Relaxed point defects in CdZn4Se4S (Imm2)

Each is one defect in a periodic cell, named by the atoms that it adds and removes. Nearby atoms may have rearranged, and its site needn't be the most stable one. Unless it was free, the lattice is the bulk crystal's, which may come from another functional.

Na in place of one Zn atom (Cd5NaS5Se20Zn19, charge +1), loosely relaxed in r2SCAN:
50
Lattice="-8.0588 0 5.7223 2.0147 10.0553 2.8611 -4.0294 0 -11.4445" pbc="T T T"
Se -4.079 2.194 -9.835
Zn -6.127 1.988 -8.483
Se -6.145 4.006 -7.09
Se -1.981 7.825 -7.087
Cd -4.081 0.068 -5.671
Zn -4.142 4.192 -5.74
Zn -3.973 8.113 -5.686
Zn -8.115 4.073 -5.635
Cd -11.445 0.073 -5.239
S -4.016 10.051 -4.431
Se -4.223 2.276 -4.262
Se -8.174 2.085 -4.206
Se -8.059 6.064 -4.209
Se -4.046 6.13 -4.198
Zn -2.017 5.504 -3.095
Zn -2.223 1.995 -2.948
Cd -6.041 10.03 -2.941
Zn -6.17 2.042 -2.799
Zn -10.113 5.739 -2.84
Zn -6.076 5.995 -2.755
Zn -10.107 1.99 -2.698
S -6.257 0.115 -1.53
Se -2.05 3.885 -1.337
Se -6.085 4.011 -1.33
Se -5.977 7.964 -1.302
Se -10.078 3.945 -1.24
Se -1.637 8.488 -0.736
Cd -4.221 0.02 -0.063
Zn 0.033 4.095 0.019
Zn -8.04 4.039 0.129
Zn -4.077 4.085 0.07
Zn -8.028 8.013 0.082
Zn -3.976 8.218 0.153
S -0.623 9.869 0.748
S -8.17 10.007 1.283
Se -3.988 6.091 1.44
Se -4.072 2.091 1.52
Se 0.002 5.955 1.517
Se -8.146 2.065 1.576
Se -8.016 6.044 1.557
Zn -6.099 1.949 2.927
Zn -5.928 5.95 2.93
Zn -1.989 5.932 2.859
Cd -6.206 9.975 2.899
Se -6.048 3.941 4.339
Se -5.974 7.865 4.349
Se -1.895 7.939 4.307
Zn -3.924 7.955 5.591
Na -6.626 8.262 6.962
S -4.08 9.964 6.954

Na in place of one Zn atom (Cd5NaS5Se20Zn19, charge +2, atomic moments summing to 0.7 μB), relaxed in r2SCAN:
50
Lattice="-8.0588 0 5.7223 2.0147 10.0553 2.8611 -4.0294 0 -11.4445" pbc="T T T"
Se -4.008 2.721 -9.782
Zn -6.026 2.077 -8.459
S -6.063 0.015 -7.364
Se -2.042 7.897 -7.023
Se -6.113 3.883 -6.833
Cd -4.097 0.001 -5.796
Zn -4.086 8.067 -5.658
Zn -8.161 4.038 -5.523
Zn -4.045 4.029 -5.535
Se -4.122 6.081 -4.21
Se -4.062 2.03 -4.137
Se -8.122 2.067 -4.089
Se -8.124 6.045 -4.126
Zn -2.142 5.881 -2.877
Zn -6.074 1.989 -2.753
Zn -2.019 2.08 -2.798
Cd -5.977 10.049 -2.825
Zn -10.116 2.08 -2.653
Zn -6.09 5.955 -2.738
Zn -10.019 5.78 -2.572
S -2.045 0.082 -1.519
Se -2.057 3.986 -1.379
Se -6.069 3.97 -1.307
Se -6.027 7.913 -1.278
Se -2.037 7.897 -1.342
Se -9.997 3.914 -1.058
Na 0.036 5.651 -0.822
Zn -0.022 8.668 -0.344
Cd -8.094 0.017 -0.098
Zn -4.023 4.051 0.001
Zn -8.044 8.045 0.089
Zn -4.025 8.062 0.121
Zn -7.951 4.033 0.24
S -4.03 10.035 1.301
S -8.125 10.052 1.259
Se -3.964 2.109 1.518
Se -3.925 6.011 1.5
Se -8.019 2.018 1.603
Se -8.046 6.069 1.59
Se 0.016 5.143 1.872
Zn -5.921 5.91 2.835
Zn -5.974 1.959 2.918
Cd -2.082 10.02 2.892
Zn -2.064 5.755 3.093
Se -5.913 3.942 4.301
Se -2.017 7.842 4.351
Se -6.029 7.912 4.397
Zn -3.985 7.998 5.813
S -3.907 10.012 6.986
Cd -5.972 9.663 8.274

Na in place of one Zn atom (Cd10NaS10Se40Zn39, charge -1), relaxed in r2SCAN:
100
Lattice="2.0147 -10.0553 8.5834 8.0588 0 -11.4445 6.0441 10.0553 8.5834" pbc="T T T"
S 6.017 0.017 -7.321
Se 10.104 3.959 -7.001
Cd 8.032 0.028 -5.77
Zn 8.013 -4.065 -5.653
Se 7.878 -2.095 -4.29
Se 8.069 -6.046 -4.176
Se 8.067 2.133 -4.166
Se 12.102 6.087 -4.176
Zn 5.996 -1.98 -2.807
Zn 6.057 2.001 -2.775
Zn 10.073 6.044 -2.79
Zn 10.079 -6.002 -2.734
Na 10.064 -1.928 -2.743
Zn 10.075 2.102 -2.735
S 2.009 -0.002 -1.562
S 6.03 0.008 -1.565
S 10.076 0.269 -1.41
Se 10.085 -8.001 -1.313
Se 6.043 -3.969 -1.315
Se 6.046 4.002 -1.326
Se 10.058 4.101 -1.326
Se 14.109 7.923 -1.295
Se 10.084 -4.142 -1.211
Cd 4.027 0.005 -0.016
Cd 12.108 0.036 -0.004
Cd 8.042 0.059 0.001
Zn 8.063 -8.051 0.064
Zn 4.038 -4.078 0.092
Zn 8.069 -4.122 0.109
Zn 12.091 -4.133 0.119
Zn 8.055 4.122 0.095
Zn 12.071 4.078 0.07
Zn 12.085 8.067 0.086
Se 4.023 -6.062 1.539
Se 8.058 -2.102 1.527
Se 12.093 -2.112 1.54
Se 8.054 6.098 1.543
Se 12.054 6.053 1.498
Se 8.049 -6.099 1.559
Se 4.029 -2.11 1.558
Se 4.03 2.128 1.55
Se 12.11 2.149 1.577
Se 8.052 2.177 1.575
Zn 6.045 -5.999 2.95
Zn 6.062 -1.987 2.936
Zn 10.07 -1.979 2.916
Zn 14.086 -1.983 2.944
Zn 6.042 2.03 2.949
Zn 10.082 2.024 2.939
Zn 10.072 5.987 2.947
Zn 10.073 -5.972 2.951
Zn 2.019 -2 2.968
Zn 2.02 1.993 2.955
Zn 14.118 2.026 2.963
Zn 6.038 5.984 2.951
S 6.068 0.025 4.12
S 10.071 0.018 4.129
S 14.1 0.014 4.148
S 2.021 0.002 4.16
Se 6.044 -7.952 4.424
Se 2.022 -3.991 4.417
Se 6.086 -4.007 4.354
Se 10.081 -3.969 4.376
Se 6.047 4.013 4.413
Se 10.076 4.011 4.402
Se 10.007 7.948 4.41
Cd 4.061 0.012 5.683
Cd 8.061 0.005 5.681
Cd 12.076 0.05 5.675
Zn 4.032 -8.056 5.82
Zn 4.089 -4.076 5.794
Zn 8.074 -4.077 5.799
Zn 4.05 4.082 5.85
Zn 8.066 4.093 5.817
Zn 12.094 4.118 5.811
Zn 8.025 8.061 5.815
Se 4.204 -2.111 7.164
Se 4.03 -6.066 7.259
Se 8.126 -2.106 7.251
Se 12.103 -2.055 7.254
Se 4.033 2.118 7.288
Se 8.062 2.116 7.266
Se 12.084 2.145 7.264
Se 8.058 6.067 7.272
Zn 6.099 -2.002 8.631
Cd 6.035 10.013 8.558
Zn 6.039 -5.958 8.669
Zn 10.104 -1.975 8.661
Zn 6.046 1.981 8.668
Zn 10.075 2.007 8.662
Zn 6.051 5.96 8.689
S 6.063 -0.011 9.873
S 10.079 0.017 9.871
Se 6.05 -3.986 10.127
Se 6.047 3.976 10.124
Cd 8.066 0.011 11.417
Cd 12.093 -0.001 11.42
Zn 8.056 4.098 11.546
Se 8.039 -2.101 12.996
Se 8.068 2.121 12.997
